Relaxed structures from a DFT study of atomic F adsorbed on bare tetragonal W2N(001), of the β-Mo2N type

They can include metastable forms and reference structures, such as a clean host or a free molecule. Learned potentials proposed many of the starting structures, and made any amorphous part.

A slab (32 N and 64 W atoms), relaxed in RPBE with the first 48 atoms held:
96
Lattice="12.2417 0 0 0 12.2417 0 0 0 23.2645" pbc="T T F"
W 3.061 0 5.057
W 9.181 0 5.057
W 0 3.061 5.057
W 6.121 3.061 5.057
W 3.061 6.121 5.057
W 9.181 6.121 5.057
W 0 9.181 5.057
W 6.121 9.181 5.057
N 4.59 1.53 5.202
N 10.712 1.53 5.202
N 1.53 4.59 5.202
N 7.651 4.59 5.202
N 4.59 7.651 5.202
N 10.712 7.651 5.202
N 1.53 10.712 5.202
N 7.651 10.712 5.202
W 0 0 5.347
W 6.121 0 5.347
W 3.061 3.061 5.347
W 9.181 3.061 5.347
W 0 6.121 5.347
W 6.121 6.121 5.347
W 3.061 9.181 5.347
W 9.181 9.181 5.347
W 1.53 1.53 7.04
W 7.651 1.53 7.04
W 4.59 4.59 7.04
W 10.712 4.59 7.04
W 1.53 7.651 7.04
W 7.651 7.651 7.04
W 4.59 10.712 7.04
W 10.712 10.712 7.04
N 3.061 0 7.185
N 9.181 0 7.185
N 0 3.061 7.185
N 6.121 3.061 7.185
N 3.061 6.121 7.185
N 9.181 6.121 7.185
N 0 9.181 7.185
N 6.121 9.181 7.185
W 4.59 1.53 7.329
W 10.712 1.53 7.329
W 1.53 4.59 7.329
W 7.651 4.59 7.329
W 4.59 7.651 7.329
W 10.712 7.651 7.329
W 1.53 10.712 7.329
W 7.651 10.712 7.329
W 0.006 0.028 9.178
W 6.124 0.004 9.24
N 7.686 1.551 9.176
W 3.032 3.054 9.178
W 9.217 3.06 9.205
N 4.568 4.56 9.172
W 0.001 6.085 9.204
N 1.508 7.615 9.175
N 7.633 7.667 9.181
W 3.056 9.178 9.24
N 4.563 10.738 9.172
N 10.74 10.733 9.173
W 0.048 3.012 9.29
W 9.261 6.04 9.264
W 6.091 6.137 9.256
W 9.164 9.21 9.255
W 2.986 0.075 9.411
W 6.092 3.018 9.43
W 3.09 6.137 9.434
W 0.042 9.21 9.43
W 6.114 9.188 9.411
W 9.166 12.211 9.434
W 1.513 1.546 11.102
W 4.563 1.544 11.075
W 10.739 1.557 11.09
W 1.503 4.563 11.09
W 7.762 4.66 11.099
W 10.644 7.539 11.099
W 4.619 7.673 11.102
W 1.516 10.739 11.075
W 7.628 10.683 11.102
W 7.629 1.451 11.195
W 4.662 4.612 11.192
W 10.643 4.658 11.164
W 7.866 7.434 11.174
W 1.609 7.673 11.195
W 10.689 10.636 11.192
W 4.6 10.7 11.172
N 3.094 3.05 11.367
N 9.138 3.016 11.383
N 0.044 6.163 11.382
N 0.009 12.208 11.366
N 12.195 3.107 11.493
N 6.1 6.152 11.488
N 3.078 9.214 11.497
N 9.15 9.199 11.486
N 6.088 12.223 11.496
N 9.291 6.012 12.059

A slab (32 N and 64 W atoms), relaxed in vdW-DF2 with the first 48 atoms held:
96
Lattice="12.4571 0 0 0 12.4571 0 0 0 23.6739" pbc="T T F"
W 3.115 0 5.146
W 9.343 0 5.146
W 0 3.115 5.146
W 6.228 3.115 5.146
W 3.115 6.228 5.146
W 9.343 6.228 5.146
W 0 9.343 5.146
W 6.228 9.343 5.146
N 4.671 1.557 5.294
N 10.9 1.557 5.294
N 1.557 4.671 5.294
N 7.786 4.671 5.294
N 4.671 7.786 5.294
N 10.9 7.786 5.294
N 1.557 10.9 5.294
N 7.786 10.9 5.294
W 0 0 5.441
W 6.228 0 5.441
W 3.115 3.115 5.441
W 9.343 3.115 5.441
W 0 6.228 5.441
W 6.228 6.228 5.441
W 3.115 9.343 5.441
W 9.343 9.343 5.441
W 1.557 1.557 7.164
W 7.786 1.557 7.164
W 4.671 4.671 7.164
W 10.9 4.671 7.164
W 1.557 7.786 7.164
W 7.786 7.786 7.164
W 4.671 10.9 7.164
W 10.9 10.9 7.164
N 3.115 0 7.311
N 9.343 0 7.311
N 0 3.115 7.311
N 6.228 3.115 7.311
N 3.115 6.228 7.311
N 9.343 6.228 7.311
N 0 9.343 7.311
N 6.228 9.343 7.311
W 4.671 1.557 7.458
W 10.9 1.557 7.458
W 1.557 4.671 7.458
W 7.786 4.671 7.458
W 4.671 7.786 7.458
W 10.9 7.786 7.458
W 1.557 10.9 7.458
W 7.786 10.9 7.458
W 0.017 0.08 9.321
N 7.838 1.598 9.339
W 3.024 3.109 9.319
W 9.427 3.176 9.329
N 4.6 4.636 9.324
W 12.431 6.121 9.283
W 6.204 6.24 9.288
N 4.722 10.842 9.349
N 1.496 7.717 9.354
N 7.788 7.699 9.436
W 3.147 9.352 9.379
W 9.326 9.396 9.392
N 10.934 10.923 9.353
W 6.242 12.415 9.374
W 12.443 3.077 9.456
W 9.492 6.144 9.503
W 2.976 0.107 9.623
W 9.372 0.058 9.617
W 6.155 3.033 9.582
W 3.142 6.286 9.624
W 6.295 9.329 9.708
W 0.118 9.436 9.651
W 11.155 7.838 11.24
W 4.626 1.528 11.258
W 10.808 1.512 11.348
W 1.571 1.58 11.322
W 1.475 4.717 11.309
W 4.746 7.673 11.324
W 1.528 10.983 11.315
W 7.734 10.959 11.312
W 7.715 1.55 11.398
W 4.622 4.543 11.376
W 7.529 4.503 11.406
W 10.853 4.764 11.351
W 1.807 7.943 11.419
W 8.366 7.862 11.45
W 4.68 10.901 11.395
W 10.905 10.997 11.411
N 9.332 3.073 11.496
N 6.108 6.163 11.512
N 0.059 6.314 11.505
N 0.045 0.034 11.57
N 3.102 3.076 11.573
N 12.401 3.179 11.596
N 6.19 0.025 11.678
N 9.036 5.888 11.705
N 3.2 9.462 11.723
N 9.476 9.552 11.718
